Relaxed crystal structures

Na2TiCl6 (Fm-3m), relaxed in r2SCAN+rVV10:
{"group": "Fm-3m", "cell": {"a": 9.505}, "sites": [["Na", "8c", 0.25, 0.25, 0.25], ["Ti", "4a", 0, 0, 0], ["Cl", "24e", 0.2454, 0, 0]]}
